Relaxed structures from a DFT study of these cases:
- W on In's site near the interface of amorphous Al2O3 on amorphous In3GaZn2O8
- W on In's site with added H near the interface of amorphous Al2O3 on amorphous In3GaZn2O8

They can include metastable forms and reference structures, such as a clean host or a free molecule. Learned potentials proposed many of the starting structures, and made any amorphous part.

A periodic cell (Al52Ga10In29O158WZn20, net moment 1 μB), relaxed in r2SCAN:
270
Lattice="11 0 0 0 11 0 0 0 26.1985" pbc="T T T"
O 7.536 9.477 0.23
O 0.328 10.068 0.2
In 8.225 3.533 0.392
In 2.551 3.748 0.634
O 5.534 7.163 0.601
Zn 6.936 0.241 0.804
Zn 3.586 0.342 0.767
O 9.219 5.195 0.993
Ga 5.722 5.276 1.032
O 5.968 3.196 1.135
In 3.461 7.463 1.097
In 9.392 9.109 1.066
O 1.307 7.734 1.15
O 3.846 5.224 1.408
In 0.089 6.023 1.415
Zn 0.041 2.429 1.618
O 9.172 2.252 1.697
O 3.263 9.676 1.73
O 3.281 2.039 1.907
Zn 1.327 9.713 1.96
O 1.032 3.987 2.267
O 5.846 0.122 2.418
O 9.444 7.502 2.404
O 0.855 0.795 2.553
O 8.851 10.525 2.559
O 6.52 5.633 2.739
Zn 8.454 5.743 2.702
In 5.324 2.13 2.783
O 3.928 7.269 3.163
Zn 4.113 5.194 3.411
Ga 10.319 0.1 3.503
Ga 2.327 1.543 3.469
Zn 8.863 2.745 3.521
O 0.559 6.514 3.617
O 0.243 9.449 3.649
In 4.27 9.46 3.57
O 7.155 1.982 3.931
O 9.435 4.521 4.007
Ga 10.194 7.747 4.117
In 7.258 10.711 4.133
O 4.693 3.527 4.204
O 6.146 8.936 4.201
O 3.535 0.372 4.275
In 0.636 4.438 4.325
Zn 2.297 7.128 4.285
O 10.042 1.522 4.591
In 6.402 6.894 4.553
O 2.643 5.294 4.819
O 1.766 2.571 4.9
O 8.534 7.142 5.006
O 2.922 8.717 5.228
Zn 1.163 9.506 5.411
In 6.312 2.893 5.617
O 8.842 10.182 5.563
O 6.84 5.004 5.681
O 10.839 8.103 5.918
Zn 4.307 0.506 6.039
O 6.34 0.511 5.982
In 8.949 5.027 6.049
In 3.155 3.885 6.168
O 0.093 4.851 6.329
O 5.172 6.949 6.27
In 9.158 1.07 6.454
Zn 1.198 1.568 6.542
O 4.521 2.377 6.627
O 8.144 2.983 6.739
In 8.86 8.425 6.822
O 1.189 10.638 6.932
Zn 0.374 6.576 7.098
In 3.848 8.228 7.114
Zn 5.88 5.505 7.326
O 10.626 1.957 7.536
O 4.301 10.287 7.604
O 2.13 2.862 7.746
O 9.34 6.463 7.661
O 1.755 7.753 7.946
O 7.19 8.794 8.014
In 6.422 10.808 8
O 4.181 4.734 8.08
Ga 0.896 9.449 8.285
O 8.345 0.605 8.372
In 4.017 2.588 8.708
In 7.797 2.824 8.824
O 10.162 9.175 8.936
O 5.959 1.766 8.96
In 0.398 3.082 9.05
O 6.841 4.896 8.966
O 4.354 7.956 9.214
Zn 8.659 5.685 9.276
O 9.478 3.924 9.726
In 3.89 10.083 9.776
Zn 2.289 7.492 9.902
In 6.576 8.147 9.888
O 1.792 9.681 9.916
O 3.279 1.103 10
In 4.783 5.347 10.027
In 9.315 0.067 10.107
O 5.994 10.183 10.172
O 10.835 1.431 10.407
O 1.804 3.779 10.441
Zn 1.492 0.529 10.643
O 8.536 7.191 10.58
Ga 10.179 8.097 10.554
O 0.537 6.896 10.702
O 4.623 3.363 10.751
O 7.975 1.714 10.876
Zn 6.005 1.932 10.972
O 3.23 6.329 11.187
O 6.013 6.588 11.228
Ga 3.011 2.792 11.573
O 9.842 9.628 11.606
In 9.307 2.984 11.736
In 1.435 5.29 11.901
O 3.897 9.422 12.019
Zn 7.769 6.213 12.15
Zn 5.615 10.445 12.162
O 2.182 1.293 12.331
O 6.884 9.051 12.52
In 4.506 7.348 12.609
O 5.444 1.228 12.702
O 10.98 3.522 12.661
O 8.156 4.479 12.792
O 2.881 4.044 12.941
O 10.197 0.875 13.386
Ga 10.333 9.963 13.385
Ga 0.93 1.585 13.608
In 2.552 9.561 13.6
O 0.602 8.621 13.655
O 0.641 5.711 13.822
O 7.999 7.192 13.964
O 2.972 7.461 14.029
Ga 5.997 1.985 14.246
W 6.706 8.401 14.203
O 5.774 3.808 14.282
Al 10.918 4.199 14.298
Zn 3.916 4.331 14.435
O 7.826 2.286 14.514
Al 7.662 4.115 14.48
O 1.422 0.011 14.576
Al 0.838 7.174 14.729
O 0.911 2.865 14.898
O 6.338 10.114 14.859
O 9.355 9.917 14.954
O 9.47 4.386 15.324
In 9.244 1.02 15.4
O 7.273 5.414 15.677
O 10.287 7.219 15.674
O 3.132 9.367 15.698
O 5.728 7.637 15.804
O 5.305 1.476 15.948
O 4.029 5.773 15.863
Al 3.471 7.58 15.859
Al 8.847 6.237 16.15
O 1.825 6.8 16.174
O 3.045 3.496 16.298
Al 9.834 8.836 16.266
Al 1.878 10.492 16.267
Al 6.174 10.976 16.395
Al 5.701 5.781 16.455
Al 1.256 2.601 16.655
Al 2.339 5.156 16.698
O 8.27 8.058 16.744
O 10.423 2.025 16.84
O 7.839 0.321 16.87
O 2.113 1.093 16.896
O 0.338 9.666 16.904
Al 4.538 2.785 16.993
O 0.662 4.325 17.027
Al 9.787 3.694 17.258
O 5.636 4.138 17.335
O 5.538 9.714 17.418
Al 6.65 8.21 17.484
O 8.037 2.912 17.73
O 8.92 5.262 17.698
O 3.792 7.693 17.796
O 6.505 6.414 17.997
Al 7.25 4.468 18.081
O 2.62 10.202 18.216
Al 4.098 9.321 18.342
Al 7.902 1.278 18.362
O 2.541 5.283 18.445
O 4.186 1.941 18.468
Al 2.527 1.072 18.738
O 1.447 2.583 18.722
Al 0.835 9.61 18.656
Al 2.673 6.937 18.953
O 6.447 0.618 19.145
O 10.216 3.526 19.12
Al 1.077 4.381 19.085
O 1.316 8.002 19.168
O 6.863 8.546 19.249
O 10.149 9.124 19.268
O 9.304 0.916 19.376
Al 10.863 1.874 19.447
O 0.804 0.234 19.485
O 0.052 5.791 19.459
Al 7.188 6.807 19.722
O 7.449 4.751 19.852
Al 9.414 5.065 19.86
Al 10.632 7.465 19.916
Al 5.047 1.532 19.991
O 8.901 6.831 20.046
O 4.521 9.336 20.126
Al 6.364 9.988 20.283
Al 9.444 10.375 20.255
O 3.3 0.875 20.442
O 3.413 6.786 20.541
O 1.82 4.308 20.878
O 5.904 6.402 20.889
O 5.888 2.825 20.97
O 7.944 10.245 21.074
O 0.431 1.923 21.199
Al 6.11 4.635 21.301
Al 4.804 7.767 21.311
Al 0.948 0.216 21.416
O 5.536 0.353 21.373
O 2.034 9.817 21.515
Al 3.76 10.454 21.492
O 9.799 4.655 21.575
Al 2.914 5.497 21.628
O 0.1 7.466 21.63
O 10.399 10.439 21.709
O 6.15 8.794 21.962
Al 1.332 3.101 22.068
O 4.333 4.577 22.19
Al 6.486 1.667 22.309
Al 1.656 8.169 22.38
Al 0.058 5.77 22.482
O 3.592 8.305 22.573
O 8.146 2.292 22.676
Al 7.525 9.592 22.659
O 7.149 4.852 22.813
O 1.846 6.312 22.772
Al 8.794 4.107 22.935
O 2.724 2.431 22.997
O 0.585 4.052 23.305
O 3.942 10.918 23.292
O 0.985 0.44 23.399
Al 10.432 10.03 23.407
Al 4.112 3.405 23.501
O 8.957 8.925 23.461
O 6.976 0.09 23.554
O 5.55 2.384 23.679
O 9.77 5.894 23.736
Al 2.614 0.874 23.865
O 0.717 8.83 23.853
O 4.961 6.444 24.043
Al 6.51 5.767 24.21
Al 4.096 7.909 24.205
Al 8.541 1.547 24.262
Al 5.37 10.802 24.35
Al 9.207 7.391 24.397
O 9.81 0.34 24.558
O 9.309 3.367 24.581
O 7.507 7.126 24.817
O 5.335 9.098 24.814
Al 0.04 3.855 24.949
O 3.976 3.393 25.286
O 2.769 8.034 25.337
Al 0.5 0.61 25.363
O 2.317 0.62 25.543
O 7.432 1.792 25.641
Al 5.652 2.582 25.581
O 6.553 4.616 25.558
Al 0.976 8.41 25.615
O 5.154 0.765 25.828
O 0.426 2.337 25.85
O 10.224 7.767 25.782
Al 6.508 8.215 25.816
O 0.99 4.956 25.952

A periodic cell (Al52Ga10In29O158WZn20, charge +1), relaxed in r2SCAN:
270
Lattice="11 0 0 0 11 0 0 0 26.1985" pbc="T T T"
O 0.329 10.066 0.212
O 7.531 9.47 0.252
In 8.237 3.512 0.398
In 2.554 3.748 0.646
O 5.539 7.156 0.62
Zn 6.918 0.232 0.811
Zn 3.586 0.342 0.772
O 9.22 5.179 1.012
Ga 5.729 5.269 1.048
In 3.466 7.457 1.105
In 9.391 9.111 1.083
O 5.972 3.193 1.154
O 1.315 7.731 1.163
O 3.852 5.217 1.425
In 0.086 6.027 1.421
Zn 0.049 2.422 1.626
O 9.18 2.239 1.714
O 3.27 9.678 1.742
O 3.293 2.038 1.918
Zn 1.334 9.716 1.96
O 1.039 3.978 2.282
O 5.848 0.115 2.442
O 9.449 7.493 2.414
O 0.865 0.793 2.569
O 8.856 10.518 2.583
Zn 8.456 5.732 2.713
In 5.33 2.127 2.799
O 6.522 5.633 2.764
O 3.948 7.27 3.17
Zn 4.127 5.193 3.422
Ga 10.327 0.102 3.513
Ga 2.338 1.545 3.476
Zn 8.875 2.744 3.532
O 0.574 6.514 3.625
O 0.248 9.446 3.645
In 4.294 9.471 3.564
O 7.165 1.982 3.94
O 9.444 4.519 4.023
Ga 10.205 7.743 4.12
In 7.271 10.714 4.149
O 4.708 3.529 4.223
O 6.155 8.94 4.234
O 3.552 0.381 4.288
In 0.651 4.44 4.33
Zn 2.316 7.13 4.279
O 10.051 1.519 4.608
In 6.414 6.897 4.569
O 2.659 5.3 4.837
O 1.78 2.578 4.901
O 8.546 7.145 5.018
O 2.946 8.723 5.218
Zn 1.183 9.506 5.386
In 6.333 2.893 5.63
O 8.856 10.187 5.576
O 6.857 5.006 5.704
O 10.858 8.109 5.913
O 6.352 0.519 5.991
Zn 4.317 0.524 6.052
In 8.965 5.029 6.061
In 3.17 3.884 6.176
O 0.107 4.852 6.331
O 5.176 6.94 6.277
In 9.178 1.067 6.475
Zn 1.21 1.578 6.536
O 4.545 2.392 6.646
O 8.157 2.974 6.758
In 8.887 8.431 6.823
O 1.245 10.646 6.895
Zn 0.405 6.58 7.082
In 3.873 8.252 7.098
Zn 5.866 5.489 7.338
O 10.653 1.929 7.559
O 4.317 10.304 7.618
O 2.144 2.857 7.737
O 9.367 6.47 7.666
O 1.79 7.763 7.917
O 7.191 8.801 7.978
In 6.43 10.818 8.006
O 4.183 4.747 8.118
Ga 0.949 9.466 8.246
O 8.362 0.574 8.387
In 4.015 2.601 8.728
In 7.809 2.796 8.848
O 10.195 9.199 8.858
O 5.964 1.755 8.962
O 6.834 4.889 8.973
In 0.411 3.067 9.077
O 4.369 7.987 9.192
Zn 8.676 5.621 9.253
O 9.476 3.874 9.683
In 6.57 8.139 9.825
In 3.922 10.092 9.812
Zn 2.364 7.499 9.879
O 1.819 9.682 9.886
O 3.293 1.1 10.018
In 4.82 5.314 10.083
In 9.304 0.069 10.152
O 6.028 10.161 10.214
O 10.847 1.4 10.419
O 1.857 3.778 10.397
Ga 10.205 8.059 10.383
O 8.554 7.193 10.466
Zn 1.502 0.498 10.645
O 0.595 6.93 10.648
O 4.642 3.337 10.761
O 7.981 1.687 10.873
Zn 6.018 1.907 10.981
O 3.291 6.364 11.202
O 6.052 6.644 11.209
Ga 2.995 2.775 11.565
O 9.813 9.509 11.556
In 9.325 2.928 11.811
In 1.479 5.351 11.895
O 3.877 9.412 12.044
Zn 7.86 6.295 12.091
Zn 5.59 10.427 12.247
O 2.131 1.293 12.325
O 10.855 4.066 12.424
O 7.946 4.474 12.566
In 4.631 7.38 12.645
O 5.411 1.233 12.7
O 6.842 9.056 12.663
O 2.883 4.053 12.885
O 10.032 1.416 13.289
Ga 9.856 9.043 13.337
Ga 0.852 1.443 13.599
In 2.455 9.467 13.607
O 8.515 7.595 13.695
O 0.545 8.391 13.699
O 0.925 5.66 14.063
O 3.147 7.489 14.062
Ga 5.891 2.082 14.218
O 5.671 3.907 14.246
Al 10.947 4.237 14.159
Al 7.548 4.214 14.271
Zn 3.807 4.446 14.413
W 6.887 8.377 14.367
O 7.696 2.41 14.503
O 1.326 10.942 14.551
O 0.899 2.876 14.746
O 9.439 10.007 14.84
Al 0.778 7.123 14.938
O 6.278 10.046 14.858
O 9.399 4.542 14.972
In 9.179 1.114 15.221
O 7.233 5.741 15.298
O 3.051 9.392 15.716
O 10.201 7.273 15.831
O 5.247 1.49 15.899
O 4.007 5.781 15.904
Al 8.929 6.023 15.92
Al 3.536 7.633 15.891
O 5.597 7.695 15.865
O 3.002 3.516 16.271
O 1.858 6.888 16.298
Al 9.717 8.963 16.267
Al 1.797 10.515 16.259
Al 6.134 0 16.355
Al 5.73 5.822 16.358
O 7.981 8.377 16.406
Al 1.207 2.635 16.509
O 10.374 2.069 16.708
Al 2.323 5.182 16.703
O 7.819 0.36 16.773
O 2.039 1.134 16.87
Al 4.526 2.825 16.935
O 0.25 9.719 16.924
O 0.62 4.313 17.022
O 5.725 4.147 17.172
Al 9.768 3.6 17.401
O 5.462 9.802 17.427
O 8.845 5.165 17.478
Al 6.516 8.253 17.451
O 8.028 2.873 17.81
O 6.565 6.41 17.918
O 3.827 7.734 17.852
Al 7.243 4.438 18.087
O 2.56 10.247 18.212
Al 7.904 1.218 18.331
O 4.191 2.007 18.433
Al 4.045 9.383 18.365
O 2.527 5.283 18.455
Al 2.514 1.121 18.711
Al 0.797 9.62 18.662
O 1.406 2.578 18.793
Al 2.668 6.951 18.945
O 6.446 0.603 19.134
Al 1.088 4.372 19.111
O 10.171 3.503 19.187
O 1.298 8.007 19.163
O 6.84 8.55 19.202
O 10.112 9.097 19.26
O 9.306 0.886 19.357
O 0.012 5.759 19.445
Al 10.86 1.856 19.534
O 0.763 0.212 19.552
Al 7.18 6.811 19.669
O 7.466 4.761 19.837
Al 10.633 7.446 19.908
Al 5.055 1.551 19.958
Al 9.405 5.048 19.969
O 8.891 6.815 20.023
O 4.508 9.36 20.136
Al 6.357 9.991 20.272
Al 9.449 10.358 20.263
O 3.328 0.891 20.392
O 3.387 6.794 20.547
O 5.89 6.405 20.842
O 1.802 4.319 20.907
O 5.886 2.849 20.952
O 7.939 10.226 21.064
O 0.409 1.912 21.27
Al 6.091 4.653 21.312
Al 4.788 7.775 21.299
O 5.544 0.377 21.368
Al 0.923 0.198 21.465
O 2.05 9.834 21.544
Al 3.767 10.495 21.481
O 9.801 4.644 21.642
Al 2.905 5.51 21.647
O 0.114 7.439 21.624
O 10.382 10.408 21.737
O 6.142 8.79 21.948
Al 1.335 3.101 22.098
O 4.327 4.585 22.199
Al 6.472 1.69 22.296
Al 1.665 8.165 22.391
Al 0.074 5.768 22.538
O 3.591 8.281 22.585
O 8.134 2.289 22.688
Al 7.519 9.58 22.653
O 7.143 4.861 22.817
O 1.851 6.314 22.81
O 2.731 2.417 23.002
Al 8.774 4.084 22.976
O 0.607 4.055 23.341
O 3.953 10.921 23.291
O 0.983 0.425 23.43
Al 10.41 9.999 23.436
Al 4.108 3.408 23.513
O 8.937 8.902 23.475
O 6.992 0.086 23.565
O 5.552 2.392 23.681
O 9.786 5.892 23.784
Al 2.618 0.862 23.879
O 0.707 8.81 23.864
O 4.957 6.427 24.076
Al 6.507 5.758 24.232
Al 4.097 7.898 24.214
Al 8.5 1.491 24.26
Al 9.201 7.382 24.428
Al 5.376 10.796 24.354
O 9.797 0.318 24.572
O 9.304 3.356 24.601
O 7.505 7.11 24.845
O 5.343 9.09 24.815
Al 0.032 3.852 24.971
O 3.975 3.389 25.298
Al 0.497 0.606 25.365
O 2.774 8.041 25.351
O 2.318 0.617 25.557
Al 5.654 2.587 25.591
O 6.555 4.596 25.57
Al 0.98 8.406 25.628
O 7.425 1.779 25.657
O 5.155 0.76 25.833
O 10.222 7.77 25.809
Al 6.507 8.209 25.83
O 0.424 2.33 25.864
O 0.989 4.952 25.975

A periodic cell (Al52Ga10In29O158WZn20, charge +2, net moment 1 μB), relaxed in r2SCAN:
270
Lattice="11 0 0 0 11 0 0 0 26.1985" pbc="T T T"
O 0.332 10.046 0.209
O 7.538 9.46 0.256
In 8.21 3.531 0.384
O 5.422 7.105 0.372
In 2.537 3.709 0.621
Zn 3.613 0.313 0.749
Zn 6.947 0.244 0.785
O 9.175 5.209 0.952
Ga 5.686 5.261 0.979
O 6.001 3.221 1.103
In 3.426 7.432 1.121
In 9.404 9.111 1.08
O 1.297 7.716 1.164
O 3.823 5.194 1.399
In 0.066 6.005 1.417
Zn 0.04 2.393 1.627
O 9.172 2.243 1.667
O 3.265 9.653 1.723
O 3.284 2.017 1.882
Zn 1.33 9.721 1.967
O 1.017 3.962 2.267
O 5.842 0.127 2.388
O 9.444 7.483 2.386
O 0.855 0.777 2.569
O 8.85 10.536 2.552
In 5.331 2.133 2.743
O 6.491 5.697 2.659
Zn 8.425 5.744 2.677
O 3.957 7.243 3.163
Zn 4.094 5.163 3.399
Ga 10.305 0.091 3.532
Ga 2.334 1.542 3.461
Zn 8.863 2.747 3.49
O 0.557 6.496 3.611
O 0.225 9.433 3.627
In 4.261 9.463 3.563
O 7.154 1.988 3.902
O 9.412 4.529 3.978
Ga 10.189 7.728 4.093
In 7.249 10.724 4.104
O 4.687 3.503 4.175
O 6.137 8.95 4.194
O 3.54 0.37 4.264
In 0.62 4.42 4.318
Zn 2.301 7.105 4.272
In 6.362 6.9 4.517
O 10.042 1.547 4.586
O 2.634 5.274 4.816
O 1.766 2.565 4.894
O 8.506 7.142 4.969
O 2.91 8.709 5.193
Zn 1.151 9.494 5.377
O 8.853 10.214 5.518
In 6.296 2.89 5.588
O 6.807 5.007 5.644
O 10.815 8.103 5.891
Zn 4.305 0.514 6.024
O 6.349 0.536 5.965
In 8.916 5.042 6.016
In 3.135 3.874 6.177
O 5.139 6.94 6.24
O 0.054 4.839 6.316
In 9.121 1.099 6.436
Zn 1.173 1.563 6.518
O 4.516 2.375 6.63
O 8.11 3.008 6.749
In 8.835 8.441 6.751
O 1.214 10.636 6.882
Zn 0.34 6.573 7.061
In 3.827 8.23 7.077
Zn 5.835 5.489 7.287
O 10.613 1.895 7.553
O 9.302 6.487 7.63
O 4.319 10.277 7.586
O 2.104 2.85 7.744
O 1.72 7.767 7.894
O 7.161 8.823 7.92
In 6.411 10.82 7.977
O 4.167 4.703 8.075
Ga 0.867 9.482 8.243
O 8.309 0.633 8.366
In 3.986 2.556 8.711
In 7.73 2.825 8.825
O 10.127 9.228 8.908
O 5.92 1.718 9.015
In 0.374 3.066 9.034
O 6.787 4.938 8.977
Zn 8.634 5.696 9.238
O 4.375 7.942 9.17
O 9.448 3.945 9.673
In 6.536 8.061 9.729
In 3.894 10.063 9.749
Zn 2.181 7.503 9.819
O 1.769 9.668 9.866
O 3.269 1.046 9.95
In 4.782 5.307 10.018
In 9.3 0.118 10.093
O 6.033 10.047 10.312
O 10.838 1.434 10.431
O 1.747 3.819 10.43
O 8.465 7.224 10.521
Ga 10.102 8.134 10.483
Zn 1.509 0.533 10.626
O 0.449 6.934 10.69
O 4.58 3.34 10.783
O 7.953 1.77 10.884
Zn 5.957 1.883 11.034
O 3.14 6.32 11.037
O 5.975 6.623 11.299
Ga 2.94 2.906 11.608
O 9.75 9.621 11.605
In 9.243 3.125 11.679
In 1.341 5.351 11.858
O 3.731 9.459 11.925
Zn 7.777 6.417 12.223
Zn 5.548 10.332 12.221
O 2.179 1.366 12.306
In 4.388 7.443 12.332
O 10.931 3.555 12.629
O 8.086 4.601 12.745
O 5.498 1.117 12.762
O 2.823 4.192 12.943
O 5.989 8.771 13.297
Ga 10.273 9.87 13.361
O 10.267 0.756 13.537
Ga 0.992 1.525 13.656
In 2.589 9.537 13.664
O 0.549 5.785 13.815
O 8.162 7.587 13.8
O 0.599 8.635 13.796
O 3.283 7.514 14.001
O 5.696 3.684 14.258
Al 7.469 4.089 14.319
Al 10.985 4.189 14.255
Ga 6.013 1.814 14.351
Zn 3.89 4.333 14.449
O 7.836 2.32 14.47
O 1.594 0.049 14.623
W 7.129 8.754 14.748
Al 0.656 7.175 14.834
O 0.985 2.881 14.872
O 9.129 9.75 14.854
O 6.64 10.506 15.074
O 9.596 4.377 15.331
In 9.246 1.091 15.405
O 7.311 5.486 15.463
O 10.162 7.256 15.835
Al 3.488 7.585 15.848
O 5.888 7.747 15.796
O 3.138 9.34 15.755
O 4.127 5.842 15.894
Al 8.979 5.936 16.014
O 5.352 1.529 16.085
O 1.845 6.789 16.083
O 3.092 3.566 16.296
Al 1.941 10.524 16.324
Al 5.803 5.78 16.423
Al 9.773 8.933 16.366
Al 1.308 2.624 16.647
Al 2.383 5.198 16.744
O 8.055 8.482 16.658
O 10.505 2.039 16.829
Al 6.302 0.216 16.875
O 2.177 1.14 16.93
O 0.312 9.723 16.888
O 8.114 0.322 16.979
Al 4.563 2.844 17.047
O 0.725 4.342 17.068
Al 9.877 3.691 17.284
O 5.743 4.157 17.287
O 5.54 9.748 17.483
O 8.159 2.956 17.631
O 8.947 5.269 17.645
Al 6.557 8.229 17.589
O 3.858 7.697 17.828
O 6.598 6.41 17.945
Al 7.326 4.446 18.083
O 2.594 10.208 18.198
Al 8.065 1.396 18.379
Al 4.084 9.349 18.372
O 4.102 2.107 18.545
O 2.594 5.33 18.488
O 6.391 0.951 18.682
Al 0.859 9.606 18.671
Al 2.536 1.115 18.786
O 1.445 2.596 18.78
O 10.214 3.52 19.137
Al 1.14 4.389 19.116
Al 2.801 6.958 19.079
O 1.38 7.992 19.189
O 10.168 9.097 19.236
O 6.832 8.452 19.314
O 0.793 0.236 19.502
O 9.305 0.947 19.511
Al 10.884 1.885 19.504
O 0.082 5.771 19.465
Al 7.224 6.734 19.733
O 7.519 4.708 19.835
Al 5.092 1.52 19.922
Al 9.465 5.042 19.913
Al 10.674 7.44 19.921
O 8.936 6.803 20.043
O 4.5 9.363 20.114
Al 9.432 10.327 20.255
O 3.364 0.795 20.436
Al 6.28 9.696 20.484
O 3.497 6.735 20.691
O 5.926 2.805 20.946
O 1.824 4.281 20.91
O 5.98 6.302 20.916
O 7.944 10.048 21.038
O 5.772 0.347 21.171
O 0.412 1.907 21.243
Al 6.165 4.555 21.303
Al 0.889 0.194 21.436
O 1.927 9.765 21.463
Al 3.653 10.285 21.454
O 9.841 4.631 21.608
O 0.105 7.427 21.643
Al 2.907 5.428 21.698
O 10.345 10.419 21.732
Al 4.9 7.431 21.795
Al 1.321 3.077 22.098
O 6.152 8.725 22.058
Al 6.561 1.626 22.246
O 4.347 4.52 22.245
Al 1.635 8.146 22.399
Al 0.072 5.754 22.526
O 3.54 8.433 22.605
O 8.188 2.291 22.675
Al 7.58 9.552 22.694
O 7.176 4.82 22.812
O 1.859 6.301 22.818
O 2.704 2.369 22.984
Al 8.829 4.107 22.972
O 4.003 10.936 23.178
O 0.611 4.046 23.338
O 0.989 0.38 23.38
Al 10.444 10.01 23.434
O 7.025 0.07 23.514
Al 4.118 3.286 23.477
O 8.984 8.894 23.512
O 5.559 2.269 23.637
O 5.061 6.696 23.569
Al 2.628 0.796 23.816
O 9.75 5.862 23.753
O 0.718 8.8 23.874
Al 6.481 5.8 24.129
Al 4.081 8.037 24.238
Al 8.577 1.546 24.261
Al 5.4 10.881 24.298
Al 9.201 7.355 24.435
O 9.837 0.335 24.578
O 9.341 3.34 24.606
O 7.475 7.13 24.796
O 5.338 9.175 24.825
Al 0.066 3.824 24.977
O 3.975 3.355 25.253
Al 0.535 0.579 25.374
O 2.764 7.99 25.351
O 2.354 0.518 25.494
Al 5.663 2.588 25.55
O 6.43 4.629 25.455
O 7.436 1.798 25.614
Al 0.968 8.382 25.634
O 5.168 0.779 25.816
O 10.222 7.737 25.808
Al 6.501 8.243 25.802
O 0.511 2.311 25.861
O 0.988 4.95 25.967
